Relaxed structures from a DFT study of Ga on W's site at the 1/2⟨111⟩ edge dislocation in W (Im-3m)

They can include metastable forms and reference structures, such as a clean host or a free molecule. Learned potentials proposed many of the starting structures, and made any amorphous part.

The defect in the dipole's cell (GaW608), relaxed in PBEsol with the first 428 atoms held:
609
Lattice="39.8148 0 0 0.4843 31.2347 -2.5757 0 0 7.7272" pbc="T T T"
W 0.711 15.689 -1.291
W 3.355 15.82 -1.294
W 16.659 15.759 -1.286
W 6.01 15.929 -1.294
W 14.012 15.882 -1.284
W 8.679 15.984 -1.291
W 11.351 15.967 -1.287
W 0.592 20.234 -1.29
W 3.272 20.339 -1.292
W 16.762 20.297 -1.286
W 5.967 20.417 -1.292
W 11.377 20.444 -1.288
W 14.076 20.389 -1.286
W 8.672 20.455 -1.29
W 0.388 24.712 -1.285
W 3.152 24.807 -1.289
W 16.925 24.777 -1.291
W 5.909 24.88 -1.291
W 8.663 24.918 -1.29
W 11.415 24.911 -1.289
W 14.168 24.861 -1.289
W 37.164 28.962 -1.287
W 40.011 29.091 -1.287
W 3.028 29.21 -1.289
W 17.08 29.177 -1.29
W 5.849 29.31 -1.29
W 14.257 29.289 -1.29
W 8.653 29.368 -1.291
W 11.45 29.361 -1.29
W 5.374 9.097 -0.057
W 7.901 9.272 -0.063
W 0.574 0.068 -0.001
W 17.627 0.074 -0.002
W 3.426 0.197 -0.001
W 14.772 0.211 -0.003
W 6.273 0.311 -0.003
W 11.928 0.324 0
W 9.102 0.365 -0.002
W 26.237 4.12 -0.001
W 29.012 4.095 0
W 31.789 4.123 0.001
W 23.455 4.192 0
W 34.573 4.195 0
W 20.657 4.295 0.002
W 37.372 4.295 -0.003
W 0.37 4.408 -0.006
W 17.84 4.415 0.005
W 3.21 4.536 -0.01
W 14.991 4.553 0.006
W 6.105 4.687 -0.01
W 12.079 4.715 -0.001
W 9.093 4.819 0
W 23.569 8.638 -0.002
W 26.292 8.576 -0.002
W 29.019 8.553 -0.001
W 31.748 8.574 0.001
W 34.474 8.634 0.002
W 20.855 8.729 0.001
W 37.193 8.722 -0.002
W 18.154 8.838 0.008
W 39.901 8.827 -0.008
W 2.76 8.949 -0.023
W 15.489 8.968 0.026
W 10.375 9.293 0.041
W 37.052 13.234 0.002
W 21.007 13.252 -0.003
W 18.364 13.384 -0.001
W 39.701 13.363 0
W 2.523 13.502 -0.004
W 15.731 13.528 0.002
W 5.157 13.643 -0.005
W 7.801 13.742 -0.004
W 13.098 13.666 0.002
W 10.452 13.753 0
W 39.592 17.923 -0.003
W 2.43 18.047 -0.005
W 5.097 18.148 -0.005
W 15.82 18.071 0.002
W 7.779 18.21 -0.003
W 10.468 18.217 0
W 13.151 18.166 0.002
W 39.41 22.452 0.003
W 2.308 22.552 -0.002
W 5.031 22.632 -0.004
W 15.933 22.578 -0.001
W 7.758 22.681 -0.003
W 10.486 22.687 -0.001
W 13.212 22.651 0
W 39.164 26.873 0.003
W 2.158 26.983 0
W 16.072 27.02 -0.002
W 4.952 27.076 -0.002
W 7.733 27.134 -0.003
W 10.508 27.145 -0.002
W 13.285 27.104 -0.001
W 21.919 31.124 0
W 36.119 31.087 -0.002
W 38.972 31.217 -0.001
W 12.895 9.13 0.063
W 7.845 6.914 1.249
W 25.276 1.925 1.288
W 28.078 1.872 1.288
W 30.875 1.887 1.288
W 22.458 2.027 1.288
W 33.685 1.962 1.288
W 36.509 2.071 1.286
W 19.623 2.152 1.289
W 39.346 2.193 1.285
W 2.385 2.325 1.284
W 16.77 2.29 1.288
W 13.895 2.44 1.286
W 5.261 2.468 1.286
W 8.141 2.579 1.282
W 11.014 2.568 1.288
W 28.098 6.325 1.287
W 30.85 6.332 1.288
W 22.591 6.436 1.289
W 25.346 6.362 1.287
W 33.605 6.383 1.288
W 19.829 6.534 1.292
W 36.365 6.465 1.286
W 17.058 6.646 1.3
W 39.13 6.564 1.281
W 2.091 6.674 1.271
W 4.908 6.789 1.259
W 14.248 6.765 1.31
W 11.331 6.902 1.325
W 25.418 10.831 1.284
W 28.12 10.79 1.286
W 30.826 10.796 1.288
W 33.528 10.847 1.29
W 22.728 10.913 1.284
W 36.219 10.936 1.29
W 20.054 11.022 1.287
W 38.894 11.047 1.287
W 17.401 11.149 1.293
W 1.731 11.175 1.279
W 4.355 11.326 1.27
W 14.775 11.3 1.302
W 6.958 11.479 1.267
W 9.565 11.543 1.288
W 12.173 11.461 1.306
W 38.766 15.598 1.287
W 1.592 15.734 1.284
W 17.539 15.714 1.289
W 14.896 15.844 1.292
W 4.239 15.86 1.281
W 12.24 15.945 1.29
W 6.899 15.955 1.283
W 9.57 15.986 1.287
W 1.483 20.271 1.284
W 4.169 20.369 1.283
W 6.868 20.435 1.285
W 12.278 20.431 1.289
W 14.973 20.361 1.29
W 9.574 20.457 1.287
W 1.309 24.746 1.289
W 4.072 24.835 1.286
W 15.086 24.836 1.286
W 6.828 24.898 1.285
W 9.58 24.921 1.286
W 12.332 24.899 1.287
W 38.115 29.006 1.289
W 1.141 29.131 1.288
W 18.025 29.135 1.285
W 3.97 29.246 1.286
W 6.786 29.336 1.285
W 12.383 29.343 1.285
W 15.196 29.255 1.286
W 9.586 29.374 1.285
W 3.644 8.994 2.544
W 6.228 9.16 2.504
W 8.746 9.3 2.54
W 18.579 0.028 2.575
W 1.525 0.112 2.575
W 4.377 0.238 2.574
W 15.724 0.166 2.573
W 7.218 0.338 2.571
W 12.874 0.291 2.574
W 10.042 0.362 2.574
W 27.163 4.106 2.575
W 29.937 4.099 2.576
W 32.716 4.143 2.576
W 24.384 4.164 2.575
W 35.505 4.226 2.575
W 21.591 4.258 2.577
W 38.308 4.331 2.572
W 1.313 4.449 2.568
W 18.781 4.373 2.579
W 15.946 4.505 2.583
W 4.167 4.583 2.566
W 7.089 4.737 2.574
W 13.058 4.661 2.581
W 10.076 4.81 2.566
W 24.476 8.614 2.573
W 27.2 8.563 2.574
W 29.928 8.555 2.576
W 32.656 8.59 2.577
W 21.758 8.696 2.575
W 35.381 8.661 2.577
W 19.052 8.8 2.581
W 38.098 8.755 2.572
W 0.982 8.865 2.564
W 16.375 8.921 2.593
W 13.754 9.07 2.625
W 11.222 9.255 2.642
W 35.28 13.158 2.579
W 19.244 13.339 2.574
W 37.936 13.276 2.577
W 0.766 13.408 2.574
W 16.608 13.479 2.577
W 3.401 13.55 2.571
W 13.976 13.623 2.578
W 6.037 13.683 2.571
W 11.336 13.732 2.577
W 8.685 13.758 2.573
W 0.66 17.966 2.572
W 16.705 18.033 2.577
W 3.317 18.084 2.57
W 14.043 18.138 2.578
W 5.99 18.174 2.571
W 8.675 18.219 2.573
W 11.364 18.205 2.576
W 0.498 22.487 2.577
W 16.838 22.548 2.574
W 3.215 22.581 2.572
W 14.12 22.63 2.576
W 5.939 22.653 2.572
W 8.667 22.688 2.573
W 11.395 22.68 2.575
W 40.102 26.911 2.577
W 3.09 27.016 2.574
W 17.005 26.986 2.572
W 5.88 27.1 2.573
W 8.658 27.144 2.573
W 11.433 27.137 2.574
W 14.212 27.08 2.574
W 37.07 31.13 2.574
W 20.015 31.216 2.575
W 3.022 6.712 3.841
W 5.87 6.835 3.829
W 5.223 11.382 3.842
W 7.826 11.514 3.846
W 26.212 1.9 3.864
W 29.01 1.869 3.864
W 31.81 1.906 3.864
W 23.399 1.989 3.863
W 34.625 1.996 3.863
W 20.57 2.109 3.864
W 37.454 2.111 3.861
W 0.48 2.236 3.86
W 17.724 2.243 3.864
W 3.342 2.372 3.86
W 14.856 2.39 3.862
W 6.223 2.512 3.862
W 11.973 2.532 3.86
W 9.099 2.584 3.859
W 26.263 6.345 3.862
W 29.015 6.322 3.863
W 31.768 6.345 3.864
W 23.51 6.408 3.863
W 34.524 6.407 3.863
W 20.75 6.499 3.866
W 37.286 6.497 3.86
W 0.238 6.599 3.854
W 17.984 6.607 3.872
W 15.193 6.724 3.884
W 8.96 6.919 3.85
W 12.319 6.864 3.899
W 26.318 10.813 3.861
W 29.022 10.786 3.862
W 31.728 10.808 3.864
W 23.624 10.882 3.859
W 34.427 10.874 3.866
W 20.943 10.983 3.861
W 37.113 10.971 3.865
W 18.283 11.105 3.866
W 39.78 11.088 3.86
W 2.609 11.222 3.852
W 15.648 11.246 3.874
W 13.041 11.413 3.883
W 10.437 11.53 3.874
W 37.005 15.508 3.865
W 39.646 15.643 3.862
W 18.419 15.668 3.863
W 2.473 15.778 3.858
W 15.778 15.802 3.867
W 5.124 15.897 3.857
W 13.127 15.916 3.867
W 7.788 15.974 3.86
W 10.46 15.981 3.864
W 39.518 20.195 3.863
W 2.377 20.306 3.859
W 15.868 20.331 3.865
W 5.068 20.395 3.859
W 7.77 20.447 3.861
W 13.178 20.412 3.865
W 10.476 20.453 3.863
W 39.28 24.678 3.868
W 2.231 24.778 3.863
W 16.005 24.808 3.861
W 4.99 24.859 3.861
W 7.746 24.911 3.861
W 10.498 24.919 3.862
W 13.25 24.882 3.862
W 39.063 29.049 3.864
W 18.971 29.092 3.86
W 2.086 29.171 3.863
W 16.137 29.217 3.861
W 4.91 29.28 3.861
W 13.319 29.319 3.861
W 7.72 29.356 3.861
W 10.518 29.371 3.861
W 16.676 0.12 5.149
W 5.325 0.277 5.149
W 13.822 0.253 5.149
W 8.161 0.356 5.148
W 36.438 4.259 5.149
W 39.246 4.369 5.146
W 2.259 4.491 5.142
W 5.133 4.634 5.141
W 11.078 4.768 5.137
W 25.384 8.593 5.149
W 39.001 8.79 5.146
W 1.873 8.905 5.135
W 4.513 9.043 5.108
W 7.064 9.223 5.073
W 20.125 13.295 5.148
W 1.645 13.455 5.149
W 4.278 13.598 5.146
W 6.918 13.717 5.147
W 38.711 17.879 5.149
W 1.544 18.008 5.147
W 4.206 18.118 5.146
W 6.884 18.195 5.147
W 4.122 22.608 5.147
W 6.848 22.669 5.148
W 17.939 26.949 5.147
W 6.806 27.119 5.148
W 9.583 27.148 5.149
W 15.141 27.052 5.149
W 39.438 0.025 5.15
W 2.475 0.155 5.151
W 10.984 0.347 5.151
W 25.311 4.14 5.151
W 28.088 4.098 5.151
W 30.863 4.108 5.152
W 22.524 4.224 5.152
W 33.644 4.167 5.151
W 19.72 4.334 5.154
W 16.896 4.459 5.158
W 14.028 4.606 5.156
W 8.095 4.783 5.159
W 28.11 8.556 5.15
W 30.838 8.562 5.152
W 33.565 8.611 5.153
W 22.663 8.666 5.15
W 36.287 8.69 5.151
W 19.952 8.763 5.154
W 17.263 8.878 5.163
W 14.616 9.017 5.187
W 12.057 9.2 5.225
W 9.556 9.3 5.156
W 36.167 13.195 5.154
W 38.819 13.319 5.152
W 17.486 13.431 5.151
W 14.854 13.577 5.154
W 12.218 13.703 5.154
W 9.568 13.762 5.15
W 17.589 17.992 5.153
W 14.932 18.106 5.154
W 9.572 18.221 5.15
W 12.259 18.189 5.153
W 1.403 22.52 5.151
W 15.027 22.606 5.151
W 9.577 22.69 5.15
W 12.304 22.668 5.151
W 38.225 26.834 5.155
W 1.223 26.947 5.152
W 4.022 27.047 5.15
W 12.358 27.123 5.15
W 35.168 31.045 5.15
W 20.968 31.17 5.151
W 38.021 31.173 5.15
W 27.145 1.883 6.44
W 29.943 1.875 6.44
W 32.746 1.932 6.439
W 24.338 1.955 6.439
W 35.567 2.032 6.438
W 21.515 2.067 6.44
W 18.675 2.197 6.44
W 38.399 2.151 6.436
W 1.431 2.28 6.436
W 15.814 2.339 6.439
W 4.301 2.42 6.437
W 12.933 2.49 6.436
W 7.182 2.55 6.436
W 10.057 2.582 6.439
W 27.181 6.332 6.438
W 29.933 6.325 6.439
W 24.428 6.383 6.439
W 32.686 6.362 6.44
W 35.444 6.435 6.438
W 21.671 6.467 6.441
W 38.208 6.53 6.435
W 1.163 6.636 6.426
W 18.907 6.569 6.446
W 3.961 6.749 6.413
W 6.849 6.882 6.393
W 27.219 10.799 6.437
W 29.924 10.788 6.439
W 32.629 10.825 6.441
W 21.835 10.947 6.436
W 24.52 10.855 6.435
W 35.324 10.903 6.442
W 38.005 11.008 6.439
W 0.849 11.131 6.433
W 19.167 11.063 6.44
W 16.523 11.196 6.447
W 3.483 11.273 6.424
W 6.089 11.435 6.417
W 8.694 11.537 6.429
W 37.886 15.553 6.44
W 16.128 6.685 6.456
W 13.293 6.811 6.466
W 10.273 6.922 6.451
W 13.906 11.357 6.457
W 11.304 11.501 6.455
W 27.281 19.731 -1.3
W 29.878 19.719 -1.279
W 32.491 19.821 -1.263
W 24.681 19.878 -1.313
W 22.07 20.047 -1.301
W 35.102 19.979 -1.274
W 37.743 20.112 -1.283
W 19.427 20.182 -1.292
W 28.477 24.284 -1.306
W 25.328 24.417 -1.321
W 34.636 24.494 -1.262
W 22.477 24.557 -1.31
W 37.432 24.605 -1.276
W 19.692 24.676 -1.298
W 25.675 28.741 -1.29
W 28.545 28.652 -1.288
W 31.418 28.698 -1.286
W 34.299 28.826 -1.286
W 22.79 28.899 -1.29
W 19.924 29.045 -1.291
W 31.742 24.369 -1.239
W 26.525 22.02 -0.103
W 29.025 13.023 -0.001
W 23.663 13.135 -0.005
W 26.338 13.055 -0.003
W 31.713 13.05 0.002
W 34.389 13.127 0.003
W 26.376 17.536 -0.006
W 29.028 17.483 0.001
W 31.67 17.539 0.005
W 23.74 17.664 -0.008
W 34.312 17.653 0.005
W 21.109 17.812 -0.003
W 36.947 17.791 0.001
W 18.471 17.948 0.001
W 29.004 21.962 -0.012
W 23.973 22.219 -0.044
W 34.063 22.206 0.04
W 36.714 22.338 0.017
W 21.333 22.366 -0.02
W 18.644 22.482 -0.004
W 27.546 26.448 0.001
W 30.515 26.464 -0.004
W 24.589 26.625 -0.009
W 33.469 26.614 0.008
W 21.711 26.782 -0.009
W 36.34 26.752 0.008
W 18.879 26.91 -0.005
W 27.612 30.892 -0.001
W 30.434 30.887 0.001
W 24.777 30.985 -0.002
W 33.271 30.968 0
W 31.502 22.028 0.097
W 26.307 24.365 1.249
W 25.467 15.323 1.283
W 28.135 15.264 1.286
W 30.809 15.271 1.29
W 22.817 15.44 1.283
W 33.471 15.352 1.293
W 36.122 15.468 1.291
W 20.177 15.575 1.285
W 28.153 19.708 1.279
W 30.758 19.744 1.311
W 25.544 19.818 1.264
W 33.36 19.871 1.312
W 22.943 19.993 1.272
W 35.978 20.025 1.299
W 20.311 20.139 1.281
W 38.627 20.154 1.29
W 17.653 20.261 1.288
W 29.709 24.311 1.326
W 32.734 24.415 1.321
W 23.42 24.515 1.262
W 35.573 24.531 1.31
W 20.618 24.638 1.275
W 38.357 24.641 1.296
W 17.848 24.746 1.283
W 26.635 28.698 1.286
W 29.501 28.655 1.291
W 32.377 28.737 1.287
W 23.752 28.844 1.287
W 35.256 28.872 1.289
W 20.877 28.998 1.285
W 27.344 21.967 2.486
W 24.832 22.159 2.51
W 27.234 13.038 2.573
W 29.922 13.026 2.576
W 24.554 13.104 2.571
W 32.607 13.07 2.579
W 21.891 13.211 2.572
W 27.256 17.507 2.57
W 29.909 17.49 2.579
W 24.623 17.622 2.571
W 32.553 17.572 2.582
W 35.19 17.698 2.581
W 21.987 17.762 2.571
W 37.828 17.835 2.576
W 19.352 17.905 2.576
W 32.336 22.102 2.648
W 22.22 22.321 2.553
W 34.936 22.253 2.609
W 19.545 22.446 2.566
W 37.609 22.377 2.585
W 28.542 26.415 2.582
W 31.527 26.521 2.577
W 25.573 26.556 2.57
W 22.664 26.733 2.566
W 34.435 26.665 2.585
W 37.284 26.793 2.582
W 19.819 26.87 2.57
W 25.725 30.946 2.573
W 28.555 30.878 2.575
W 31.379 30.907 2.578
W 34.22 31.006 2.575
W 22.875 31.073 2.575
W 29.812 21.948 2.665
W 23.814 19.934 3.843
W 27.336 24.283 3.843
W 24.367 24.471 3.833
W 21.547 24.597 3.848
W 26.356 15.296 3.859
W 29.026 15.259 3.863
W 31.696 15.295 3.866
W 23.699 15.398 3.858
W 34.356 15.387 3.868
W 21.057 15.529 3.86
W 29.026 19.693 3.868
W 26.431 19.79 3.854
W 31.625 19.78 3.892
W 34.228 19.929 3.883
W 21.194 20.096 3.855
W 36.86 20.07 3.871
W 18.541 20.221 3.862
W 30.8 24.342 3.902
W 33.695 24.457 3.895
W 36.507 24.568 3.879
W 18.769 24.712 3.856
W 27.589 28.667 3.859
W 30.459 28.665 3.868
W 24.712 28.792 3.862
W 33.34 28.781 3.865
W 21.833 28.948 3.862
W 36.213 28.919 3.865
W 25.445 13.078 5.148
W 22.777 13.172 5.147
W 25.494 17.57 5.143
W 22.863 17.713 5.145
W 20.231 17.859 5.15
Ga 28.177 21.942 5.077
W 25.688 22.107 5.067
W 23.107 22.273 5.117
W 20.439 22.406 5.14
W 17.744 22.516 5.147
W 29.527 26.425 5.143
W 26.548 26.501 5.147
W 23.625 26.68 5.143
W 20.762 26.827 5.143
W 26.67 30.915 5.149
W 28.129 13.027 5.15
W 30.818 13.035 5.152
W 33.499 13.097 5.154
W 28.141 17.485 5.15
W 30.794 17.503 5.157
W 33.434 17.61 5.157
W 36.069 17.744 5.154
W 30.654 21.998 5.245
W 33.19 22.157 5.208
W 35.825 22.297 5.173
W 38.505 22.414 5.159
W 32.501 26.566 5.165
W 35.389 26.709 5.161
W 29.493 30.878 5.153
W 32.324 30.933 5.152
W 23.828 31.028 5.151
W 27.245 15.276 6.437
W 29.917 15.26 6.442
W 32.585 15.32 6.444
W 24.584 15.36 6.434
W 35.239 15.427 6.443
W 21.936 15.484 6.435
W 19.298 15.621 6.438
